Relaxed structures: Pnma GeSe(100) on R-3m B6O(10-11)

4 cells of GeSe(100) on 3 of B6O(10-11), with [02-1] along [10-1-2]; the film is strained by +3.7% and −1.9% in the plane and −0.3% along its normal. The learned potential PET-MAD placed the film on the substrate, for up to three pairs of terminations. DFT then relaxed up to 6 Å on each side of the interface, with the rest of the substrate held and the rest of the film rigid, and the same atoms of each slab alone.

The interface (144 B, 40 Ge, 24 O and 40 Se atoms), relaxed in r2SCAN+rVV10:
248
Lattice="7.4477 4.5773 0 -7.9436 4.5773 0 0 0 56" pbc="T T F"
O -7.291 4.977 6.629
O -2.161 4.977 6.629
O 2.97 4.977 6.629
B -1.438 2.268 6.934
B -5.201 3.11 6.94
B -0.07 3.11 6.94
B 5.06 3.109 6.94
B -4.251 6.845 6.934
B 0.879 6.845 6.934
B 0.027 1.421 7.347
B -6.663 3.957 7.346
B -1.533 3.957 7.346
B 3.598 3.957 7.346
B -2.786 5.998 7.347
B 2.344 5.998 7.347
B -1.545 1.151 8.244
B -4.144 2.707 8.232
B -2.483 2.679 8.244
B 0.987 2.707 8.232
B 2.647 2.679 8.244
B -5.084 4.234 8.233
B 0.046 4.234 8.233
B 5.177 4.234 8.233
B -4.358 5.728 8.244
B 0.772 5.728 8.244
B -1.827 7.284 8.232
B -0.166 7.256 8.244
B -0.023 1.477 9.118
B -6.636 3.888 9.118
B -1.506 3.888 9.118
B 3.624 3.888 9.118
B -2.837 6.055 9.118
B 2.294 6.055 9.118
B -5.14 3.147 9.637
B -0.01 3.147 9.637
B 5.121 3.147 9.637
B -1.53 2.213 9.674
B 3.6 2.213 9.674
B 0.787 6.791 9.674
O 0.68 0.417 9.885
O -2.133 4.995 9.885
O 2.997 4.995 9.885
O -4.499 3.542 10.927
O 0.632 3.542 10.927
O 5.762 3.541 10.927
B -2.272 1.757 11.121
B 2.858 1.757 11.121
B 0.045 6.334 11.121
B 1.319 0.811 11.162
B -1.494 5.388 11.162
B 3.636 5.388 11.162
B -3.79 2.481 11.695
B 1.341 2.481 11.695
B -5.124 4.653 11.695
B 0.006 4.653 11.695
B 5.137 4.653 11.695
B -1.472 7.059 11.695
B -1.34 1.285 12.562
B 0.348 1.258 12.581
B -2.272 2.801 12.562
B 2.858 2.801 12.562
B -6.664 4.319 12.581
B -1.533 4.319 12.581
B 3.597 4.319 12.581
B -2.465 5.836 12.581
B 2.665 5.836 12.581
B -4.153 5.862 12.562
B 0.977 5.862 12.562
B 0.045 7.379 12.562
B -3.811 2.468 13.448
B 1.319 2.468 13.448
B -5.146 4.64 13.448
B -0.016 4.64 13.448
B 5.115 4.64 13.448
B -1.494 7.045 13.448
B 1.28 0.787 14.023
B -2.311 1.733 13.981
B 2.819 1.733 13.981
B -1.533 5.364 14.023
B 3.597 5.364 14.023
B 0.006 6.31 13.981
O -4.437 3.579 14.217
O 0.693 3.579 14.217
O 5.824 3.579 14.217
O -1.685 2.117 15.277
O 3.445 2.117 15.277
O 0.632 6.695 15.277
B 0.541 0.333 15.471
B -3.811 3.964 15.512
B 1.319 3.964 15.512
B 6.45 3.964 15.512
B -2.272 4.91 15.471
B 2.858 4.91 15.471
B -0.976 1.057 16.045
B -2.311 3.229 16.045
B 2.819 3.229 16.045
B -3.789 5.634 16.045
B 1.341 5.634 16.045
B 0.006 7.806 16.045
B 0.541 1.377 16.912
B -3.85 2.895 16.931
B 1.28 2.895 16.931
B -6.47 4.438 16.912
B -4.782 4.412 16.931
B -1.34 4.438 16.912
B 0.348 4.412 16.931
B 3.791 4.438 16.912
B 5.478 4.412 16.931
B -2.272 5.955 16.912
B 2.858 5.955 16.912
B -1.533 7.472 16.931
B -0.998 1.044 17.798
B -2.333 3.215 17.798
B 2.798 3.215 17.798
B -3.811 5.621 17.798
B 1.319 5.621 17.798
B -0.016 7.793 17.798
B 0.502 0.309 18.331
B -2.311 4.886 18.331
B 2.819 4.886 18.331
B -3.851 3.94 18.373
B 1.28 3.94 18.373
B 6.41 3.94 18.373
O -1.624 2.155 18.567
O 3.507 2.155 18.567
O 0.693 6.732 18.567
O 1.116 0.693 19.633
O -1.668 5.274 19.61
O 3.441 5.269 19.623
B -4.595 3.5 19.827
B 0.557 3.483 19.837
B -2.279 8.057 19.802
B -0.998 2.551 19.86
B -3.815 7.112 19.866
B 1.325 7.115 19.854
B 0.489 1.803 20.407
B -6.115 4.208 20.393
B -0.966 4.213 20.393
B 4.144 4.198 20.387
B -2.309 6.377 20.376
B 2.813 6.386 20.387
B 5.665 4.536 21.226
B 0.352 7.547 21.249
B -1.33 7.586 21.224
B -1.068 1.491 21.262
B -3.671 3.024 21.27
B -1.979 3.004 21.262
B 1.484 2.992 21.31
B 3.171 2.974 21.31
B -4.609 4.544 21.292
B 0.557 4.526 21.286
B -3.84 6.049 21.288
B 1.282 6.041 21.27
B 4.133 4.249 22.143
B -1.005 4.259 22.147
B -2.274 6.335 22.128
B 2.829 6.325 22.142
B 0.455 1.755 22.166
B -6.169 4.205 22.15
B 5.672 3.493 22.624
B -1.017 2.589 22.677
B -4.643 3.438 22.702
B 0.514 3.468 22.715
B -3.731 7.134 22.712
B 1.318 7.111 22.678
O 3.483 5.291 22.812
O 0.95 0.583 22.877
O -1.709 5.257 22.853
Ge 6.854 4.283 24.129
Ge -3.583 3.859 24.395
Se 0.211 6.732 24.398
Se -1.691 2.391 24.559
Ge -3.988 6.252 24.61
Ge 1.297 3.763 24.788
Se 3.421 4.766 25.34
Se 1.713 1.405 25.5
Se -4.389 3.228 26.75
Se -2.955 6.603 26.889
Ge 0.597 6.967 26.869
Se 0.395 4.385 26.997
Se -1.099 0.66 27.429
Ge 4.011 4.284 27.666
Ge -5.102 5.498 27.75
Ge -1.568 2.921 28.142
Ge -3.344 2.053 30.191
Ge 2.365 3.197 30.191
Ge -7.316 4.342 30.191
Ge -1.606 5.486 30.191
Se 0.008 2.265 30.469
Se -3.964 4.554 30.469
Se 1.746 5.698 30.469
Se -2.226 7.987 30.469
Se -2.846 1.696 32.677
Se 2.863 2.84 32.677
Se -6.818 3.984 32.677
Se -1.109 5.129 32.677
Ge -0.492 2.625 32.956
Ge 5.218 3.769 32.956
Ge -4.464 4.914 32.956
Ge 1.246 6.058 32.956
Ge -0.431 0.324 35.627
Ge -4.403 2.613 35.627
Ge 1.307 3.757 35.627
Ge -2.665 6.046 35.627
Se 1.926 1.261 35.906
Se -2.046 3.549 35.906
Se 3.664 4.694 35.906
Se -0.308 6.982 35.906
Se -0.929 0.691 38.111
Se -4.901 2.979 38.111
Se 0.809 4.123 38.111
Se -3.163 6.412 38.111
Ge -1.547 3.191 38.392
Ge 4.163 4.335 38.392
Ge -5.519 5.479 38.392
Ge 0.191 6.623 38.392
Ge -3.344 2.053 41.062
Ge 2.365 3.197 41.062
Ge -7.316 4.342 41.062
Ge -1.606 5.486 41.062
Se 0.008 2.265 41.34
Se -3.964 4.554 41.34
Se 1.746 5.698 41.34
Se -2.226 7.987 41.34
Se -2.846 1.696 43.548
Se 2.863 2.84 43.548
Se -6.818 3.984 43.548
Se -1.109 5.129 43.548
Ge -0.492 2.625 43.828
Ge 5.218 3.769 43.828
Ge -4.464 4.914 43.828
Ge 1.246 6.058 43.828
Ge -0.387 0.419 46.615
Ge -4.359 2.708 46.615
Ge 1.351 3.852 46.615
Ge -2.621 6.141 46.615
Se 1.981 1.338 46.846
Se -1.99 3.626 46.846
Se 3.719 4.771 46.846
Se -0.253 7.059 46.846
Se -0.886 0.778 49.08
Se -4.857 3.066 49.08
Se 0.852 4.211 49.08
Se -3.12 6.499 49.08
Ge -1.524 3.282 49.304
Ge 4.185 4.426 49.304
Ge -5.496 5.571 49.304
Ge 0.214 6.715 49.304

The strained slab of Pnma GeSe(100) alone (40 Ge and 40 Se atoms), relaxed in r2SCAN+rVV10:
80
Lattice="7.4477 4.5773 0 -7.9436 4.5773 0 0 0 38.4" pbc="T T F"
Ge -0.405 0.51 6.941
Ge -4.376 2.799 6.94
Ge 1.334 3.944 6.941
Ge -2.639 6.232 6.941
Se 1.973 1.438 7.144
Se -1.998 3.727 7.143
Se 3.712 4.87 7.144
Se -0.26 7.159 7.144
Se -0.873 0.856 9.399
Se -4.845 3.144 9.398
Se 0.865 4.29 9.399
Se -3.107 6.579 9.398
Ge -1.509 3.37 9.619
Ge 4.2 4.515 9.621
Ge -5.481 5.658 9.62
Ge 0.228 6.803 9.62
Ge -3.339 2.141 12.382
Ge 2.371 3.285 12.382
Ge -7.311 4.43 12.382
Ge -1.601 5.574 12.382
Se 0.013 2.353 12.661
Se -3.958 4.641 12.661
Se 1.751 5.786 12.661
Se -2.221 8.074 12.661
Se -2.841 1.783 14.869
Se 2.868 2.928 14.869
Se -6.813 4.072 14.869
Se -1.103 5.216 14.869
Ge -0.487 2.713 15.148
Ge 5.223 3.857 15.148
Ge -4.458 5.001 15.148
Ge 1.251 6.146 15.148
Ge -0.426 0.412 17.819
Ge -4.397 2.7 17.819
Ge 1.312 3.845 17.819
Ge -2.66 6.133 17.819
Se 1.931 1.348 18.098
Se -2.041 3.637 18.098
Se 3.669 4.781 18.098
Se -0.303 7.07 18.098
Se -0.924 0.778 20.303
Se -4.896 3.067 20.303
Se 0.814 4.211 20.303
Se -3.158 6.5 20.303
Ge -1.542 3.278 20.583
Ge 4.168 4.423 20.583
Ge -5.514 5.567 20.583
Ge 0.196 6.711 20.583
Ge -3.339 2.141 23.253
Ge 2.371 3.285 23.253
Ge -7.311 4.43 23.253
Ge -1.601 5.574 23.253
Se 0.013 2.353 23.532
Se -3.958 4.641 23.532
Se 1.751 5.786 23.532
Se -2.221 8.074 23.532
Se -2.841 1.783 25.74
Se 2.868 2.928 25.74
Se -6.813 4.072 25.74
Se -1.103 5.216 25.74
Ge -0.487 2.713 26.019
Ge 5.223 3.857 26.019
Ge -4.458 5.001 26.019
Ge 1.251 6.146 26.019
Ge -0.382 0.507 28.807
Ge -4.354 2.795 28.807
Ge 1.356 3.94 28.807
Ge -2.616 6.228 28.807
Se 1.987 1.425 29.037
Se -1.985 3.714 29.037
Se 3.724 4.858 29.037
Se -0.247 7.147 29.037
Se -0.88 0.865 31.271
Se -4.852 3.154 31.271
Se 0.858 4.298 31.271
Se -3.114 6.587 31.271
Ge -1.519 3.37 31.495
Ge 4.191 4.514 31.495
Ge -5.491 5.658 31.495
Ge 0.219 6.803 31.495
